Relaxed structures: Fm-3m Al(100) on Fm-3m PbS(100)

9 cells of Al(100) on 4 of PbS(100), with [01-1] along [011]; the film is strained by −0.4% and −0.4% in the plane and +0.6% along its normal. The learned potential PET-MAD placed the film on the substrate, for up to three pairs of terminations. DFT then relaxed up to 6 Å on each side of the interface, with the rest of the substrate held and the rest of the film rigid, and the same atoms of each slab alone.

The interface (Al54Pb32S32), relaxed in r2SCAN+rVV10:
118
Lattice="8.4066 0 0 0 8.4066 0 0 0 48" pbc="T T F"
Pb 2.106 2.104 7.132
Pb 6.309 2.104 7.132
Pb 2.106 6.307 7.132
Pb 6.309 6.307 7.132
S 0.006 0.008 7.178
S 4.209 0.008 7.178
S 0.006 4.211 7.178
S 4.209 4.211 7.178
S 2.107 2.099 9.909
S 6.31 2.099 9.909
S 2.107 6.302 9.909
S 6.31 6.302 9.909
Pb 0.003 4.201 9.953
Pb 4.206 4.201 9.953
Pb 0.003 8.404 9.953
Pb 4.206 8.404 9.953
S 0 0 13.062
S 4.203 0 13.062
Pb 2.102 2.102 13.062
Pb 6.305 2.102 13.062
S 0 4.203 13.062
S 4.203 4.203 13.062
Pb 2.102 6.305 13.062
Pb 6.305 6.305 13.062
Pb 0 0 16.034
Pb 4.203 0 16.034
S 2.102 2.102 16.034
S 6.305 2.102 16.034
Pb 0 4.203 16.034
Pb 4.203 4.203 16.034
S 2.102 6.305 16.034
S 6.305 6.305 16.034
S 0 0 19.006
S 4.203 0 19.006
Pb 2.102 2.102 19.006
Pb 6.305 2.102 19.006
S 0 4.203 19.006
S 4.203 4.203 19.006
Pb 2.102 6.305 19.006
Pb 6.305 6.305 19.006
Pb 0 0 21.979
Pb 4.203 0 21.979
S 2.102 2.102 21.979
S 6.305 2.102 21.979
Pb 0 4.203 21.979
Pb 4.203 4.203 21.979
S 2.102 6.305 21.979
S 6.305 6.305 21.979
Pb 6.297 2.121 24.844
S 0 0.034 24.902
S 4.196 0.04 24.901
Pb 2.095 2.127 24.896
S 4.204 4.198 24.933
S 8.4 4.204 24.935
Pb 2.091 6.334 24.913
Pb 6.295 6.335 24.916
S 6.278 6.407 27.722
S 2.069 6.432 27.831
Pb 4.17 4.423 28.003
Pb 8.386 4.419 28.006
Pb 4.169 8.402 28.003
Pb 8.386 8.405 28.004
S 2.072 2.215 28.253
S 6.26 2.252 28.795
Al 2.047 2.343 30.599
Al 4.856 2.346 30.789
Al 7.646 2.348 30.79
Al 2.041 5.169 30.867
Al 4.811 5.154 30.918
Al 7.679 5.156 30.916
Al 2.041 7.931 30.907
Al 4.809 7.934 30.933
Al 7.682 7.933 30.931
Al 6.246 0.962 32.745
Al 6.246 3.741 32.744
Al 0.655 0.968 32.764
Al 3.43 0.969 32.762
Al 0.655 3.741 32.769
Al 3.43 3.741 32.769
Al 0.643 6.553 32.822
Al 3.441 6.553 32.821
Al 6.245 6.553 32.814
Al 2.042 2.356 34.708
Al 4.842 2.359 34.681
Al 7.648 2.358 34.681
Al 2.042 5.14 34.708
Al 4.836 5.143 34.705
Al 7.654 5.143 34.704
Al 2.042 7.98 34.704
Al 4.833 7.974 34.702
Al 7.657 7.973 34.703
Al 0.64 0.954 36.726
Al 3.443 0.954 36.726
Al 6.245 0.954 36.726
Al 0.64 3.756 36.726
Al 3.443 3.756 36.726
Al 6.245 3.756 36.726
Al 0.64 6.559 36.726
Al 3.443 6.559 36.726
Al 6.245 6.559 36.726
Al 2.039 2.354 38.746
Al 4.842 2.354 38.746
Al 7.644 2.354 38.746
Al 2.039 5.156 38.746
Al 4.842 5.156 38.746
Al 7.644 5.156 38.746
Al 2.039 7.958 38.746
Al 4.842 7.958 38.746
Al 7.644 7.958 38.746
Al 0.639 0.951 40.781
Al 3.441 0.951 40.781
Al 6.243 0.951 40.781
Al 0.639 3.753 40.781
Al 3.441 3.753 40.781
Al 6.243 3.753 40.781
Al 0.639 6.556 40.781
Al 3.441 6.556 40.781
Al 6.243 6.556 40.781

The strained slab of Fm-3m Al(100) alone (Al54), relaxed in r2SCAN+rVV10:
54
Lattice="8.4066 0 0 0 8.4066 0 0 0 24" pbc="T T F"
Al 2.034 2.409 7.122
Al 4.836 2.409 7.122
Al 7.638 2.409 7.122
Al 2.034 5.211 7.122
Al 4.836 5.211 7.122
Al 7.638 5.211 7.122
Al 2.034 8.014 7.122
Al 4.836 8.014 7.122
Al 7.638 8.014 7.122
Al 0.633 1.008 9.074
Al 3.435 1.008 9.074
Al 6.237 1.008 9.074
Al 0.633 3.811 9.074
Al 3.435 3.811 9.074
Al 6.237 3.811 9.074
Al 0.633 6.613 9.074
Al 3.435 6.613 9.074
Al 6.237 6.613 9.074
Al 2.034 2.41 10.985
Al 4.836 2.41 10.985
Al 7.638 2.41 10.985
Al 2.034 5.212 10.985
Al 4.836 5.212 10.985
Al 7.638 5.212 10.985
Al 2.034 8.014 10.985
Al 4.836 8.014 10.985
Al 7.638 8.014 10.985
Al 0.633 1.009 13.013
Al 3.435 1.009 13.013
Al 6.237 1.009 13.013
Al 0.633 3.811 13.013
Al 3.435 3.811 13.013
Al 6.237 3.811 13.013
Al 0.633 6.613 13.013
Al 3.435 6.613 13.013
Al 6.237 6.613 13.013
Al 2.032 2.409 15.033
Al 4.834 2.409 15.033
Al 7.636 2.409 15.033
Al 2.032 5.211 15.033
Al 4.834 5.211 15.033
Al 7.636 5.211 15.033
Al 2.032 8.013 15.033
Al 4.834 8.013 15.033
Al 7.636 8.013 15.033
Al 0.631 1.006 17.068
Al 3.433 1.006 17.068
Al 6.235 1.006 17.068
Al 0.631 3.808 17.068
Al 3.433 3.808 17.068
Al 6.235 3.808 17.068
Al 0.631 6.61 17.068
Al 3.433 6.61 17.068
Al 6.235 6.61 17.068
